Relaxed structures from a DFT study of these cases:
- P in place of one Ti atom in the top plane of the Ti(0001) surface
- P in place of one Ti atom 2.2 Å below the Ti(0001) surface
- P in place of one Ti atom 4.5 Å below the Ti(0001) surface

They can include metastable forms, forms that only their symmetry keeps from distorting, and reference structures, such as a clean host or a free molecule. Many lattices were held, and may come from another functional. Learned potentials proposed many of the starting structures, and made any amorphous part.

A slab (1 P and 41 Ti atoms), relaxed in rev-vdW-DF2 with the first 14 atoms held:
42
Lattice="7.7096 0 0 -3.8548 6.6767 0 0 0 25" pbc="T T F"
Ti 6.058 0.318 5.5
Ti 1.101 1.272 5.5
Ti 3.855 2.225 5.5
Ti -1.101 3.179 5.5
Ti 1.652 4.133 5.5
Ti 4.405 5.087 5.5
Ti -0.551 6.041 5.5
Ti 4.406 0.636 7.805
Ti -0.551 1.59 7.805
Ti 2.203 2.543 7.805
Ti 4.956 3.497 7.805
Ti 0 4.451 7.805
Ti 2.753 5.405 7.805
Ti -2.203 6.359 7.805
Ti 6.058 0.32 10.147
Ti 1.102 1.274 10.146
Ti 3.856 2.223 10.146
Ti -1.102 3.18 10.131
Ti 1.649 4.133 10.147
Ti 4.406 5.085 10.148
Ti -0.554 6.041 10.146
Ti 4.403 0.614 12.427
Ti -0.552 1.614 12.428
Ti 2.221 2.553 12.426
Ti 4.976 3.485 12.428
Ti -0.022 4.439 12.428
Ti 2.752 5.406 12.446
Ti -2.222 6.371 12.427
Ti 6.115 0.264 14.778
Ti 1.111 1.331 14.773
Ti 3.896 2.186 14.773
Ti -1.104 3.18 14.831
Ti 1.667 4.213 14.778
Ti 4.325 5.063 14.777
Ti -0.611 6.024 14.773
Ti 4.495 0.54 16.884
Ti -0.563 1.467 16.932
Ti 2.237 2.675 16.885
Ti 4.848 3.57 16.931
Ti 0.11 4.509 16.932
Ti -2.34 6.328 16.885
P 2.75 5.406 16.984

A slab (1 P and 41 Ti atoms), relaxed in rev-vdW-DF2 with the first 14 atoms held:
42
Lattice="7.7096 0 0 -3.8548 6.6767 0 0 0 25" pbc="T T F"
Ti 6.058 0.318 5.5
Ti 1.101 1.272 5.5
Ti 3.855 2.225 5.5
Ti -1.101 3.179 5.5
Ti 1.652 4.133 5.5
Ti 4.405 5.087 5.5
Ti -0.551 6.041 5.5
Ti 4.406 0.636 7.805
Ti -0.551 1.59 7.805
Ti 2.203 2.543 7.805
Ti 4.956 3.497 7.805
Ti 0 4.451 7.805
Ti 2.753 5.405 7.805
Ti -2.203 6.359 7.805
Ti 6.063 0.34 10.12
Ti 1.106 1.235 10.115
Ti 3.849 2.212 10.133
Ti 4.398 5.081 10.12
Ti -1.038 3.197 10.202
Ti 1.611 4.157 10.158
Ti -0.525 5.985 10.19
Ti 4.401 0.656 12.409
Ti -0.536 1.527 12.404
Ti 2.121 2.607 12.359
Ti 4.934 3.513 12.37
Ti 2.812 5.402 12.391
Ti -2.121 6.402 12.426
Ti -0.011 4.6 12.785
P -0.613 6.335 14.647
Ti 5.913 0.089 14.713
Ti 3.835 2.208 14.709
Ti -1.145 2.91 14.685
Ti -2.974 5.152 14.743
Ti 1.197 1.277 14.763
Ti 1.898 4.004 14.763
Ti -0.083 4.619 16.369
Ti -0.528 1.403 16.824
Ti 4.361 0.615 16.861
Ti 4.967 3.482 16.865
Ti 2.918 5.367 16.871
Ti 2.225 2.523 17.023
Ti -2.008 6.403 16.987

A slab (1 P and 41 Ti atoms), relaxed in rev-vdW-DF2 with the first 14 atoms held:
42
Lattice="7.7096 0 0 -3.8548 6.6767 0 0 0 25" pbc="T T F"
Ti 6.058 0.318 5.5
Ti 1.101 1.272 5.5
Ti 3.855 2.225 5.5
Ti -1.101 3.179 5.5
Ti 1.652 4.133 5.5
Ti 4.405 5.087 5.5
Ti -0.551 6.041 5.5
Ti 4.406 0.636 7.805
Ti -0.551 1.59 7.805
Ti 2.203 2.543 7.805
Ti 4.956 3.497 7.805
Ti 0 4.451 7.805
Ti 2.753 5.405 7.805
Ti -2.203 6.359 7.805
Ti 6.017 0.334 10.114
Ti 3.846 2.237 10.119
Ti -1.09 3.163 10.121
Ti 1.635 4.143 10.132
Ti 1.081 1.207 10.202
Ti 4.44 5.112 10.159
Ti -0.617 6.044 10.19
Ti 4.384 0.55 12.424
Ti -0.619 1.605 12.402
Ti 2.213 2.555 12.375
Ti 4.911 3.444 12.389
Ti 0.01 4.446 12.415
Ti 2.829 5.435 12.354
Ti -2.083 6.296 12.779
P -0.287 5.945 14.646
Ti 0.871 1.443 14.695
Ti 3.719 1.906 14.744
Ti -1.25 3.416 14.712
Ti 1.627 4.155 14.727
Ti 4.151 4.948 14.749
Ti 5.992 0.232 14.755
Ti -2.038 6.338 16.373
Ti -0.753 1.665 16.822
Ti 2.159 2.535 16.878
Ti 4.807 3.386 16.861
Ti -0.024 4.497 16.866
Ti 4.329 0.441 16.978
Ti 2.715 5.405 17.02

A slab (1 P and 41 Ti atoms), relaxed in rev-vdW-DF2 with the first 14 atoms held:
42
Lattice="7.7096 0 0 -3.8548 6.6767 0 0 0 25" pbc="T T F"
Ti 6.058 0.318 5.5
Ti 1.101 1.272 5.5
Ti 3.855 2.225 5.5
Ti -1.101 3.179 5.5
Ti 1.652 4.133 5.5
Ti 4.405 5.087 5.5
Ti -0.551 6.041 5.5
Ti 4.406 0.636 7.805
Ti -0.551 1.59 7.805
Ti 2.203 2.543 7.805
Ti 4.956 3.497 7.805
Ti 0 4.451 7.805
Ti 2.753 5.405 7.805
Ti -2.203 6.359 7.805
Ti 3.769 2.224 10.129
Ti 1.695 4.209 10.129
Ti 4.452 5.011 10.129
Ti -0.55 6.04 10.11
Ti 6.151 0.359 10.17
Ti 1.021 1.329 10.17
Ti -1.109 3.078 10.171
Ti 4.447 0.639 12.337
Ti -0.016 4.413 12.338
Ti -2.226 6.392 12.337
P -0.549 1.587 12.424
Ti 2.08 2.568 12.415
Ti 4.999 3.376 12.415
Ti 2.838 5.498 12.415
Ti 5.99 0.528 14.657
Ti 0.954 1.103 14.658
Ti 3.707 2.177 14.686
Ti -0.88 3.131 14.658
Ti 1.688 4.285 14.685
Ti 4.525 4.979 14.684
Ti -0.548 6.039 14.691
Ti 2.048 2.557 16.729
Ti 5.025 3.352 16.729
Ti 2.85 5.531 16.728
Ti 4.414 0.64 16.868
Ti 0.006 4.442 16.868
Ti -2.207 6.357 16.868
Ti -0.547 1.587 17.004
